Relaxed point defects in TaAlO4 (P2/c)

Each is one defect in a periodic cell, named by the atoms that it adds and removes. Nearby atoms may have rearranged, and its site needn't be the most stable one. Unless it was free, the lattice is the bulk crystal's, which may come from another functional.

Al in place of one O atom (Al17O63Ta16, charge +3), loosely relaxed in r2SCAN:
96
Lattice="9.0469 -5.4558 0.1492 -9.0469 -5.4558 -0.1492 -0.0763 -5.4558 -9.7641" pbc="T T T"
O -1.366 -8.806 -9.458
O -1.337 -14.275 -9.383
O 3.165 -14.19 -9.357
O -1.127 -11.562 -9.359
O -5.682 -11.549 -9.384
O 3.38 -11.512 -9.303
O 3.203 -8.756 -9.345
O -1.115 -6.108 -9.32
Ta -4.644 -9.89 -8.683
Al -2.286 -12.822 -8.601
Ta -0.081 -9.884 -8.552
Al -2.375 -7.347 -8.642
Ta -0.07 -15.393 -8.491
Al 2.177 -12.73 -8.537
Ta 4.478 -9.892 -8.483
Al 2.168 -7.374 -8.515
O -3.477 -11.539 -7.847
O 0.979 -11.54 -7.726
O 5.53 -11.53 -7.675
O -3.42 -8.803 -7.734
O 1.175 -14.233 -7.611
O 1.213 -8.785 -7.637
O 5.668 -8.707 -7.508
O 1.013 -6.131 -7.539
O -1.38 -7.686 -7.126
O -5.824 -7.469 -7.116
O -1.307 -13.068 -6.979
O -5.74 -10.238 -6.953
O -1.137 -10.289 -6.916
O 3.431 -10.198 -6.848
O 3.163 -7.391 -6.827
O -1.14 -4.903 -6.833
Al -2.355 -9.044 -6.191
Al -6.757 -8.743 -6.25
Ta -4.542 -6.383 -6.162
Ta -0.069 -11.893 -6.112
Al 2.213 -9.05 -6.058
Ta 4.775 -6.502 -6.053
Al 6.765 -9.061 -5.958
Ta -0.414 -6.587 -5.957
Al 2.119 -5.947 -6.023
O -3.505 -10.308 -5.399
O 0.997 -10.228 -5.279
O -3.305 -7.578 -5.307
O 1.208 -13.013 -5.187
O 5.535 -10.259 -5.195
O 1.224 -7.451 -5.241
O 5.806 -7.647 -5.057
O -1.211 -8.635 -4.658
O -5.794 -8.754 -4.649
O 3.326 -6.086 -4.557
O -1.213 -3.337 -4.568
O -1.117 -11.526 -4.461
O 3.207 -8.77 -4.471
O -5.627 -6.083 -4.545
O -1.216 -6.052 -4.358
Ta -4.583 -9.902 -3.716
Ta -0.06 -9.902 -3.659
Al -6.82 -7.297 -3.745
Al -2.366 -7.351 -3.643
Al 2.224 -7.382 -3.573
Ta -0.021 -4.439 -3.607
Ta 4.46 -9.9 -3.545
Al 6.791 -7.341 -3.492
O -3.285 -8.805 -2.878
O -3.536 -6.107 -2.895
O 1.04 -6.095 -2.875
O 1.027 -11.521 -2.836
O 1.201 -8.777 -2.768
O 5.499 -6.105 -2.829
O 1.249 -3.309 -2.781
O 5.772 -8.794 -2.698
O -5.799 -7.589 -2.174
O -1.286 -7.6 -2.096
O -5.63 -4.808 -2.079
O -1.263 -2.129 -2.095
O -1.088 -10.264 -2.02
O 3.244 -7.591 -2.039
O -1.076 -4.806 -2.033
O 3.421 -4.803 -1.988
Ta -4.553 -6.479 -1.265
Al -2.284 -3.575 -1.263
Al -2.265 -9.036 -1.243
Al 2.217 -9.025 -1.167
Ta -0.019 -6.458 -1.221
Al 2.237 -3.56 -1.171
Ta -0.015 -0.987 -1.208
Ta 4.497 -6.454 -1.147
O -3.503 -4.8 -0.485
O -3.276 -7.606 -0.397
O 1.047 -4.804 -0.411
O 5.577 -4.813 -0.362
O 1.05 -10.269 -0.341
O 1.232 -7.583 -0.331
O 5.752 -7.589 -0.277
O 1.234 -2.131 -0.311

Al in place of one O atom (Al17O63Ta16, charge +5), loosely relaxed in r2SCAN:
96
Lattice="9.0469 -5.4558 0.1492 -9.0469 -5.4558 -0.1492 -0.0763 -5.4558 -9.7641" pbc="T T T"
O -1.321 -14.26 -9.4
O 3.174 -14.185 -9.37
O -5.701 -11.571 -9.379
O -1.394 -8.801 -9.446
O 3.21 -8.795 -9.374
O -1.134 -11.57 -9.324
O 3.397 -11.496 -9.329
O -1.084 -6.101 -9.289
Ta -4.668 -9.906 -8.68
Al -2.392 -7.343 -8.657
Al -2.299 -12.835 -8.59
Al 2.215 -7.451 -8.563
Ta -0.051 -15.356 -8.516
Al 2.212 -12.693 -8.55
Ta -0.101 -9.863 -8.535
Ta 4.533 -9.892 -8.518
O -3.486 -11.549 -7.833
O 0.993 -11.528 -7.727
O 5.58 -11.514 -7.683
O -3.45 -8.819 -7.729
O 1.194 -14.236 -7.579
O 1.22 -8.768 -7.609
O 5.694 -8.719 -7.502
O 0.971 -6.095 -7.426
O -1.379 -7.781 -7.165
O -5.764 -7.419 -7.169
O -1.292 -13.09 -6.977
O -1.138 -10.315 -6.913
O -5.811 -10.227 -6.941
O 3.476 -10.227 -6.883
O 3.213 -7.457 -6.862
O -1.096 -4.904 -6.782
Al -6.648 -8.654 -6.306
Al -2.366 -9.08 -6.199
Ta -4.497 -6.349 -6.16
Al 2.251 -6.126 -6.159
Ta -0.056 -11.915 -6.121
Al 2.267 -9.164 -6.097
Ta -0.515 -6.628 -6.027
Ta 4.839 -6.513 -6.024
Al 6.787 -9.065 -5.943
O -3.5 -10.314 -5.396
O 1.01 -10.225 -5.279
O -3.234 -7.544 -5.328
O 1.236 -13.04 -5.213
O 5.54 -10.241 -5.183
O 1.166 -7.196 -5.195
O 5.838 -7.672 -5.038
O -5.798 -8.768 -4.682
O -1.171 -8.604 -4.687
O -5.62 -6.084 -4.566
O 3.306 -6.073 -4.607
O -1.194 -3.346 -4.551
O -1.102 -11.529 -4.464
O 3.158 -8.752 -4.497
O -1.165 -5.991 -4.364
Al -6.829 -7.305 -3.754
Ta -4.575 -9.885 -3.708
Ta -0.06 -9.902 -3.668
Al -2.344 -7.318 -3.642
Al 2.175 -7.337 -3.573
Ta 4.426 -9.88 -3.545
Al 6.8 -7.33 -3.48
Ta -0.217 -4.403 -3.335
O -3.271 -8.788 -2.902
O -3.539 -6.091 -2.899
O 5.493 -6.093 -2.855
O 0.956 -6.005 -2.856
O 1.028 -11.521 -2.826
O 1.172 -8.741 -2.772
O 1.232 -3.314 -2.781
O 5.734 -8.77 -2.683
O -5.8 -7.607 -2.193
O -1.287 -7.588 -2.096
O 3.209 -7.574 -2.062
O -5.647 -4.812 -2.091
O -1.233 -2.197 -2.109
O -1.084 -10.281 -2.021
O 3.409 -4.817 -2.01
O -1.228 -4.825 -1.88
Al -2.259 -9.034 -1.261
Ta -4.56 -6.489 -1.28
Al 2.224 -9.029 -1.182
Ta 4.481 -6.453 -1.173
Al 2.232 -3.584 -1.184
Al -2.385 -3.544 -1.206
Ta -0.011 -0.992 -1.206
Ta -0.022 -6.514 -1.138
O -3.547 -4.806 -0.474
O -3.286 -7.615 -0.394
O 1.013 -4.82 -0.411
O 5.594 -4.82 -0.396
O 1.064 -10.274 -0.33
O 1.242 -7.615 -0.301
O 5.745 -7.565 -0.281
O 1.225 -2.15 -0.305

Al in place of one O atom (Al17O63Ta16, charge -1), loosely relaxed in r2SCAN:
96
Lattice="9.0469 -5.4558 0.1492 -9.0469 -5.4558 -0.1492 -0.0763 -5.4558 -9.7641" pbc="T T T"
O -1.354 -14.152 -9.607
O -1.068 -11.579 -9.379
O -5.885 -8.873 -9.389
O -1.394 -8.869 -9.376
O 3.213 -8.801 -9.361
O -5.727 -11.495 -9.321
O 3.412 -11.547 -9.288
O -1.33 -6.3 -9.252
Ta -0.388 -15.503 -8.761
Al -2.231 -12.868 -8.648
Al -6.938 -10.163 -8.588
Ta -0.054 -9.941 -8.579
Al 2.251 -12.74 -8.537
Al 2.192 -7.487 -8.505
Al -2.415 -7.44 -8.496
Ta -4.298 -10.081 -8.424
Ta 4.463 -9.928 -8.441
O -3.273 -11.689 -7.87
O 1.052 -6.12 -7.806
O 1.003 -11.609 -7.741
O 5.46 -11.595 -7.633
O -3.304 -8.754 -7.568
O 1.2 -8.829 -7.649
O 5.793 -8.843 -7.633
O -1.2 -13.118 -7.039
O -5.877 -10.184 -7.036
O -5.922 -7.558 -7.049
O 3.234 -7.585 -6.952
O -1.101 -10.275 -6.908
O -1.271 -7.612 -6.935
O -1.174 -4.869 -6.876
O 3.406 -10.248 -6.823
Ta 4.473 -6.334 -6.158
Ta -0.086 -11.888 -6.102
Al 2.204 -8.981 -6.053
Al -6.881 -8.94 -6.103
Ta -4.605 -6.471 -6.134
Ta -0.099 -6.372 -6.092
Al -2.231 -9.015 -6.048
Al 6.734 -8.986 -5.987
O -3.524 -10.221 -5.401
O 1.023 -10.238 -5.303
O -3.296 -7.551 -5.268
O 0.994 -4.753 -5.275
O 1.184 -13.014 -5.195
O 5.525 -10.27 -5.231
O 5.761 -7.57 -5.174
O 1.221 -7.523 -5.241
O -5.807 -8.707 -4.609
O -1.299 -3.326 -4.552
O -1.109 -11.543 -4.481
O -1.267 -8.795 -4.502
O 3.212 -8.753 -4.472
O -5.638 -6.06 -4.525
O -1.09 -6.094 -4.448
O 3.435 -6.063 -4.365
Ta -4.607 -9.946 -3.761
Al -6.834 -7.285 -3.722
Al -2.292 -7.345 -3.703
Al 2.246 -7.292 -3.657
Ta 0.04 -9.941 -3.618
Ta 4.501 -9.848 -3.62
Al 6.766 -7.336 -3.552
Ta -0.041 -4.393 -3.617
O 1.029 -11.52 -2.884
O -3.318 -8.784 -2.891
O -3.501 -6.095 -2.941
O 1.054 -6.061 -2.866
O 1.237 -8.71 -2.753
O 5.583 -6.081 -2.776
O 1.256 -3.302 -2.77
O 5.757 -8.774 -2.693
O -5.808 -7.516 -2.145
O -1.298 -7.546 -2.137
O -5.575 -4.749 -2.112
O -1.289 -2.117 -2.086
O -1.073 -10.219 -2.008
O 3.283 -7.543 -2.035
O -1.065 -4.815 -2.011
O 3.456 -4.773 -1.942
Al -2.344 -8.993 -1.346
Ta 0.018 -6.484 -1.26
Ta -4.499 -6.365 -1.307
Al -2.255 -3.524 -1.26
Al 2.328 -8.94 -1.21
Ta 4.578 -6.437 -1.151
Al 2.259 -3.523 -1.187
Ta -0.013 -0.868 -1.073
O -3.419 -4.853 -0.518
O 1.261 -10.232 -0.381
O -3.324 -7.581 -0.44
O 1.076 -4.803 -0.428
O -3.349 -2.19 -0.359
O 1.307 -7.559 -0.328
O 5.594 -4.807 -0.338
O 1.24 -2.138 -0.292

Al in place of one O atom (Al17O63Ta16, charge -3), loosely relaxed in r2SCAN:
96
Lattice="9.0469 -5.4558 0.1492 -9.0469 -5.4558 -0.1492 -0.0763 -5.4558 -9.7641" pbc="T T T"
O -1.333 -14.167 -9.617
O -1.051 -11.585 -9.386
O -5.926 -8.891 -9.391
O -1.32 -8.826 -9.406
O -5.875 -11.567 -9.254
O 3.417 -11.561 -9.29
O 3.196 -8.815 -9.33
O -1.355 -6.306 -9.253
Ta -0.404 -15.523 -8.74
Al -2.216 -12.887 -8.671
Ta -0.056 -9.945 -8.595
Al 2.259 -12.755 -8.542
Al -6.958 -10.174 -8.512
Ta -4.367 -10.246 -8.545
Al -2.448 -7.485 -8.519
Al 2.151 -7.514 -8.465
Ta 4.466 -9.938 -8.446
O -3.294 -11.763 -7.89
O 0.997 -6.134 -7.77
O 1.017 -11.624 -7.738
O -3.303 -8.796 -7.652
O 5.451 -11.603 -7.646
O 1.186 -8.851 -7.619
O 5.809 -8.873 -7.641
O -1.181 -13.13 -7.054
O -5.905 -10.172 -6.989
O -5.938 -7.553 -7.046
O -1.104 -10.293 -6.926
O -1.286 -7.617 -6.939
O 3.208 -7.603 -6.915
O -1.188 -4.88 -6.853
O 3.402 -10.253 -6.83
Ta 4.463 -6.302 -6.178
Ta -0.076 -11.892 -6.109
Al -2.29 -9.019 -6.117
Al -6.865 -8.931 -6.079
Ta -4.612 -6.468 -6.144
Ta -0.124 -6.402 -6.072
Al 2.23 -8.988 -6.02
Al 6.723 -8.985 -5.987
O -3.527 -10.211 -5.396
O 5.516 -10.263 -5.251
O 1.021 -10.244 -5.3
O -3.307 -7.549 -5.282
O 0.997 -4.763 -5.281
O 1.177 -13.019 -5.179
O 1.215 -7.538 -5.218
O 5.79 -7.549 -5.204
O -5.807 -8.693 -4.597
O -1.289 -3.321 -4.564
O -1.107 -11.535 -4.489
O -1.286 -8.795 -4.534
O -5.652 -6.067 -4.542
O 3.228 -8.791 -4.438
O -1.098 -6.089 -4.435
O 3.425 -6.058 -4.344
Ta -4.611 -9.939 -3.769
Al -6.787 -7.262 -3.657
Al -2.339 -7.322 -3.695
Al 2.272 -7.32 -3.656
Ta 0.013 -9.925 -3.629
Ta 4.551 -9.922 -3.56
Al 6.757 -7.325 -3.586
Ta -0.01 -4.371 -3.64
O -3.493 -6.055 -2.977
O 1.021 -11.5 -2.877
O -3.31 -8.787 -2.904
O 1.077 -6.063 -2.881
O 5.588 -6.075 -2.789
O 1.267 -3.293 -2.765
O 1.222 -8.711 -2.742
O 5.776 -8.735 -2.73
O -5.813 -7.497 -2.111
O -1.292 -7.532 -2.15
O -5.574 -4.713 -2.07
O -1.267 -2.094 -2.124
O -1.086 -10.208 -2.014
O 3.271 -7.538 -2.02
O -1.003 -4.798 -2.032
O 3.464 -4.769 -1.932
Al -2.358 -8.966 -1.349
Ta 0.03 -6.463 -1.286
Al -2.194 -3.479 -1.298
Al 2.307 -8.939 -1.192
Ta 4.574 -6.425 -1.17
Al 2.303 -3.464 -1.189
Ta -4.471 -6.226 -1.11
Ta -0.009 -0.861 -1.064
O -3.203 -4.765 -0.59
O 1.23 -10.228 -0.366
O -3.291 -7.594 -0.44
O 1.1 -4.799 -0.429
O 5.719 -7.61 -0.256
O 1.299 -7.548 -0.329
O 5.592 -4.798 -0.344
O 1.206 -2.145 -0.267

Al in place of one O atom (Al17O63Ta16, charge +2, atomic moments summing to 0.8 μB), loosely relaxed in r2SCAN:
96
Lattice="9.0469 -5.4558 0.1492 -9.0469 -5.4558 -0.1492 -0.0763 -5.4558 -9.7641" pbc="T T T"
O -5.853 -8.77 -9.514
O -1.325 -14.248 -9.398
O -1.108 -11.56 -9.362
O -5.67 -11.547 -9.423
O -1.329 -8.767 -9.441
O 3.201 -8.766 -9.39
O 3.377 -11.546 -9.342
O -1.136 -6.097 -9.331
Al -2.319 -12.778 -8.6
Ta -4.58 -9.889 -8.649
Ta -0.062 -9.904 -8.566
Al -2.324 -7.334 -8.579
Ta -0.05 -15.372 -8.535
Al 2.183 -12.783 -8.543
Ta 4.441 -9.905 -8.487
Al 2.17 -7.337 -8.511
O -3.548 -11.562 -7.83
O 1.009 -11.558 -7.741
O 5.519 -11.547 -7.691
O -3.327 -8.774 -7.744
O 1.185 -8.779 -7.668
O 1.017 -6.085 -7.683
O 1.207 -14.227 -7.641
O 5.696 -8.772 -7.609
O -5.793 -7.549 -7.099
O -1.337 -13.005 -7.022
O -5.636 -10.251 -6.979
O -1.093 -10.262 -6.928
O 3.408 -10.284 -6.867
O 3.198 -7.616 -6.941
O -1.373 -7.541 -6.941
O -1.077 -4.783 -6.875
Al -6.747 -8.91 -6.301
Al -2.259 -9.004 -6.18
Ta -4.522 -6.446 -6.176
Ta -0.044 -11.929 -6.128
Al 2.2 -9.063 -6.095
Al 6.686 -8.997 -6.063
Ta 4.436 -6.469 -6.104
Ta -0.037 -6.442 -6.067
O -3.433 -10.307 -5.447
O -7.809 -7.629 -5.374
O 1.013 -10.287 -5.301
O 5.547 -10.286 -5.241
O -3.418 -7.721 -5.194
O 1.21 -7.6 -5.204
O 5.661 -7.561 -5.159
O -5.84 -8.951 -4.594
O -5.619 -6.155 -4.568
O -1.097 -11.555 -4.489
O -1.32 -8.815 -4.529
O 3.238 -8.846 -4.509
O 7.702 -8.67 -4.546
O -1.212 -6.167 -4.438
O 3.334 -6.081 -4.41
Ta -4.212 -9.853 -3.8
Al -6.845 -7.332 -3.768
Ta -0.322 -4.491 -3.831
Ta -0.04 -9.946 -3.672
Ta 4.499 -9.949 -3.565
Al 2.243 -7.543 -3.634
Al -2.293 -7.357 -3.644
Al 6.741 -7.334 -3.594
Al 2.21 -4.857 -3.631
O 1.012 -11.599 -2.852
O -3.508 -6.108 -2.918
O 1.153 -6.142 -2.892
O 1.244 -8.846 -2.766
O 5.582 -6.045 -2.84
O 1.258 -3.465 -2.814
O 5.77 -8.785 -2.74
O -3.233 -8.718 -2.735
O -5.82 -7.58 -2.2
O 3.409 -4.781 -2.16
O -1.266 -2.153 -2.155
O -1.215 -7.603 -2.093
O 3.29 -7.608 -2.064
O -5.603 -4.819 -2.103
O -1.082 -10.281 -2.018
O -1.09 -4.859 -2.009
Ta -4.554 -6.48 -1.275
Al -2.258 -3.581 -1.278
Al -2.216 -9.022 -1.19
Al 2.236 -9.043 -1.166
Ta 4.513 -6.466 -1.15
Ta -0.007 -6.413 -1.238
Al 2.233 -3.516 -1.167
Ta -0.048 -1.012 -1.218
O -3.473 -4.807 -0.496
O 1.053 -10.284 -0.4
O -3.253 -7.572 -0.4
O 1.087 -4.802 -0.426
O 5.546 -4.809 -0.389
O 1.248 -7.586 -0.35
O 5.772 -7.582 -0.297
O 1.233 -2.123 -0.331

Al in place of one O atom (Al17O63Ta16, charge +4, atomic moments summing to 0.4 μB), loosely relaxed in r2SCAN:
96
Lattice="9.0469 -5.4558 0.1492 -9.0469 -5.4558 -0.1492 -0.0763 -5.4558 -9.7641" pbc="T T T"
O -1.331 -14.267 -9.389
O 3.17 -14.186 -9.363
O -5.688 -11.554 -9.383
O -1.129 -11.566 -9.354
O -1.377 -8.799 -9.446
O 3.203 -8.767 -9.355
O 3.383 -11.501 -9.31
O -1.099 -6.102 -9.298
Ta -4.65 -9.894 -8.685
Al -2.29 -12.826 -8.598
Al -2.389 -7.34 -8.647
Ta -0.061 -15.37 -8.507
Al 2.194 -12.715 -8.54
Ta -0.086 -9.878 -8.547
Ta 4.494 -9.887 -8.49
Al 2.183 -7.399 -8.538
O -3.474 -11.539 -7.844
O 0.983 -11.536 -7.731
O 5.549 -11.516 -7.677
O -3.433 -8.809 -7.733
O 1.187 -14.236 -7.595
O 1.21 -8.773 -7.629
O 5.677 -8.703 -7.498
O 1.005 -6.122 -7.493
O -1.396 -7.714 -7.129
O -5.797 -7.444 -7.139
O -1.298 -13.076 -6.978
O -1.138 -10.295 -6.918
O -5.767 -10.231 -6.949
O 3.443 -10.201 -6.857
O 3.189 -7.414 -6.846
O -1.106 -4.904 -6.807
Al -6.702 -8.702 -6.277
Al -2.368 -9.063 -6.191
Ta -4.522 -6.367 -6.158
Ta -0.063 -11.897 -6.115
Al 2.226 -9.081 -6.067
Al 2.193 -6.038 -6.09
Ta -0.449 -6.611 -5.999
Ta 4.815 -6.515 -6.045
Al 6.78 -9.063 -5.949
O -3.504 -10.319 -5.398
O 1 -10.224 -5.278
O -3.299 -7.58 -5.309
O 1.221 -13.02 -5.204
O 5.543 -10.254 -5.188
O 1.213 -7.382 -5.243
O 5.825 -7.662 -5.044
O -5.811 -8.77 -4.661
O -1.202 -8.628 -4.671
O -5.625 -6.084 -4.552
O 3.315 -6.086 -4.583
O -1.202 -3.344 -4.558
O -1.111 -11.528 -4.461
O 3.195 -8.764 -4.478
O -1.197 -6.044 -4.373
Al -6.828 -7.299 -3.751
Ta -4.584 -9.897 -3.714
Ta -0.062 -9.901 -3.662
Al 2.21 -7.37 -3.575
Al -2.361 -7.346 -3.648
Ta 4.452 -9.894 -3.542
Al 6.793 -7.333 -3.482
Ta -0.097 -4.439 -3.492
O -3.283 -8.801 -2.884
O -3.534 -6.103 -2.897
O 1.006 -6.066 -2.88
O 1.024 -11.52 -2.831
O 1.191 -8.763 -2.77
O 5.49 -6.099 -2.839
O 1.234 -3.303 -2.776
O 5.758 -8.783 -2.689
O -5.802 -7.597 -2.184
O -1.287 -7.593 -2.098
O -5.634 -4.811 -2.083
O -1.263 -2.141 -2.09
O -1.087 -10.266 -2.017
O 3.229 -7.582 -2.045
O -1.133 -4.801 -1.979
O 3.412 -4.807 -1.998
Ta -4.556 -6.485 -1.274
Al -2.268 -9.035 -1.249
Al 2.225 -9.028 -1.175
Ta -0.014 -6.493 -1.185
Ta 4.486 -6.448 -1.153
Al -2.327 -3.553 -1.235
Al 2.235 -3.566 -1.175
Ta -0.016 -0.985 -1.205
O -3.516 -4.802 -0.482
O -3.28 -7.609 -0.395
O 1.032 -4.814 -0.419
O 5.58 -4.815 -0.371
O 1.058 -10.269 -0.335
O 1.235 -7.601 -0.316
O 5.745 -7.578 -0.276
O 1.228 -2.138 -0.31

Al in place of one O atom (Al17O63Ta16, charge -2, atomic moments summing to 0.8 μB), loosely relaxed in r2SCAN:
96
Lattice="9.0469 -5.4558 0.1492 -9.0469 -5.4558 -0.1492 -0.0763 -5.4558 -9.7641" pbc="T T T"
O -1.341 -14.161 -9.614
O -1.058 -11.582 -9.383
O -5.904 -8.884 -9.39
O -1.356 -8.848 -9.393
O 3.415 -11.553 -9.29
O -5.809 -11.528 -9.278
O 3.208 -8.803 -9.344
O -1.345 -6.308 -9.252
Ta -0.401 -15.517 -8.748
Al -2.216 -12.88 -8.658
Ta -0.054 -9.942 -8.588
Al 2.255 -12.744 -8.54
Al -6.953 -10.16 -8.539
Ta -4.332 -10.17 -8.495
Al -2.435 -7.471 -8.508
Al 2.169 -7.499 -8.481
Ta 4.466 -9.934 -8.444
O -3.286 -11.731 -7.888
O 1.024 -6.126 -7.783
O 1.01 -11.616 -7.74
O 5.454 -11.603 -7.641
O 5.803 -8.861 -7.638
O -3.311 -8.786 -7.614
O 1.193 -8.84 -7.632
O -1.188 -13.125 -7.047
O -5.888 -10.169 -7.004
O -5.933 -7.552 -7.047
O -1.104 -10.285 -6.918
O -1.283 -7.617 -6.938
O 3.219 -7.591 -6.93
O -1.184 -4.878 -6.863
O 3.405 -10.248 -6.827
Ta 4.469 -6.316 -6.167
Ta -0.08 -11.889 -6.106
Al -2.264 -9.018 -6.083
Al -6.873 -8.933 -6.087
Ta -4.61 -6.469 -6.141
Ta -0.116 -6.391 -6.078
Al 2.219 -8.985 -6.034
Al 6.728 -8.986 -5.987
O -3.524 -10.217 -5.395
O 1.022 -10.241 -5.302
O -3.305 -7.552 -5.278
O 0.994 -4.76 -5.278
O 1.18 -13.016 -5.184
O 5.52 -10.266 -5.24
O 5.779 -7.556 -5.195
O 1.217 -7.532 -5.227
O -5.807 -8.7 -4.602
O -1.293 -3.322 -4.56
O -1.107 -11.538 -4.486
O -1.278 -8.794 -4.519
O -5.65 -6.064 -4.538
O 3.222 -8.777 -4.45
O -1.097 -6.091 -4.44
O 3.43 -6.062 -4.354
Ta -4.609 -9.941 -3.764
Al -6.807 -7.273 -3.687
Al -2.323 -7.33 -3.697
Al 2.261 -7.307 -3.656
Ta 0.025 -9.932 -3.625
Ta 4.527 -9.893 -3.586
Al 6.761 -7.329 -3.573
Ta -0.023 -4.378 -3.63
O -3.51 -6.082 -2.962
O 1.026 -11.508 -2.88
O -3.311 -8.789 -2.898
O 1.066 -6.061 -2.875
O 5.586 -6.078 -2.783
O 1.263 -3.295 -2.766
O 5.768 -8.752 -2.719
O 1.228 -8.711 -2.746
O -5.802 -7.506 -2.133
O -1.295 -7.538 -2.144
O -5.576 -4.73 -2.085
O -1.277 -2.105 -2.109
O -1.079 -10.214 -2.011
O 3.276 -7.54 -2.026
O -1.03 -4.807 -2.023
O 3.46 -4.771 -1.936
Al -2.348 -8.981 -1.349
Ta 0.025 -6.472 -1.276
Al -2.221 -3.5 -1.285
Al 2.314 -8.94 -1.2
Ta 4.577 -6.431 -1.161
Ta -4.487 -6.299 -1.198
Al 2.285 -3.488 -1.189
Ta -0.012 -0.865 -1.069
O -3.297 -4.798 -0.578
O 1.244 -10.23 -0.368
O -3.302 -7.59 -0.439
O 1.091 -4.798 -0.429
O 1.304 -7.552 -0.328
O 5.594 -4.801 -0.342
O 1.226 -2.139 -0.278
O 5.708 -7.628 -0.235

Al in place of one Ta atom (Al17O64Ta15, charge -1, atomic moments summing to 0.9 μB), loosely relaxed in r2SCAN:
96
Lattice="9.0469 -5.4558 0.1492 -9.0469 -5.4558 -0.1492 -0.0763 -5.4558 -9.7641" pbc="T T T"
O -5.877 -8.811 -9.49
O -1.29 -14.279 -9.389
O -5.637 -11.568 -9.436
O -1.33 -8.775 -9.426
O 3.2 -8.784 -9.362
O -1.128 -11.555 -9.345
O 3.381 -11.57 -9.274
O -1.146 -6.092 -9.322
Al -2.276 -12.845 -8.583
Ta -4.573 -9.925 -8.621
Al -2.325 -7.323 -8.575
Al -0.071 -15.459 -8.549
Al 2.147 -12.84 -8.506
Ta -0.066 -9.899 -8.544
Ta 4.444 -9.923 -8.467
Al 2.193 -7.324 -8.513
O -3.513 -11.571 -7.813
O 1.014 -6.091 -7.767
O 1.159 -14.285 -7.702
O 0.995 -11.558 -7.741
O 5.506 -11.567 -7.651
O -3.331 -8.784 -7.727
O 1.198 -8.775 -7.661
O 5.742 -8.808 -7.593
O -5.853 -7.589 -7.071
O -1.306 -13.024 -6.975
O -5.627 -10.269 -6.991
O -1.315 -7.583 -6.985
O -1.111 -10.253 -6.913
O 3.234 -7.586 -6.925
O -1.049 -4.774 -6.936
O 3.403 -10.259 -6.828
Al -6.862 -9.039 -6.251
Ta -4.589 -6.467 -6.172
Ta -0.043 -6.383 -6.183
Ta -0.046 -11.904 -6.103
Al -2.298 -9.011 -6.137
Al 2.2 -8.995 -6.063
Al 6.79 -9.058 -6.012
Ta 4.493 -6.463 -6.02
O -3.499 -10.261 -5.369
O 1.019 -10.255 -5.303
O -3.315 -7.584 -5.284
O 1.044 -4.801 -5.276
O 1.21 -13.04 -5.224
O 5.543 -10.268 -5.221
O 1.212 -7.551 -5.236
O 5.748 -7.596 -5.142
O -5.808 -8.779 -4.636
O -1.097 -11.561 -4.476
O -1.293 -8.791 -4.543
O 3.232 -8.781 -4.476
O -5.625 -6.102 -4.54
O -1.087 -6.099 -4.475
O -1.283 -3.327 -4.542
O 3.437 -6.106 -4.395
Al -6.833 -7.346 -3.769
Ta -4.549 -9.899 -3.736
Ta -0.027 -9.927 -3.656
Al -2.269 -7.345 -3.704
Ta -0.03 -4.472 -3.668
Ta 4.495 -9.905 -3.587
Al 2.218 -7.343 -3.636
Al 6.774 -7.344 -3.536
O 1.031 -11.555 -2.85
O -3.478 -6.101 -2.934
O -3.292 -8.779 -2.836
O 1.228 -8.783 -2.781
O 1.04 -6.106 -2.847
O 5.555 -6.106 -2.778
O 1.238 -3.337 -2.782
O 5.76 -8.781 -2.697
O -5.787 -7.584 -2.189
O -1.265 -7.582 -2.103
O -5.598 -4.813 -2.101
O -1.266 -2.096 -2.087
O -1.098 -10.256 -2.048
O 3.245 -7.597 -2.03
O -1.073 -4.8 -2.02
O 3.445 -4.806 -1.955
Ta -4.513 -6.469 -1.301
Al -2.255 -3.54 -1.26
Al 2.201 -9.06 -1.162
Al -2.235 -9.037 -1.218
Ta -0.01 -6.452 -1.217
Ta 4.5 -6.462 -1.152
Al 2.243 -3.557 -1.188
Ta -0.009 -0.928 -1.141
O -3.459 -4.804 -0.495
O 0.996 -10.234 -0.389
O -3.25 -7.588 -0.401
O 1.056 -4.799 -0.41
O 1.254 -7.568 -0.348
O 5.573 -4.812 -0.332
O 1.26 -2.13 -0.339
O 5.757 -7.588 -0.248
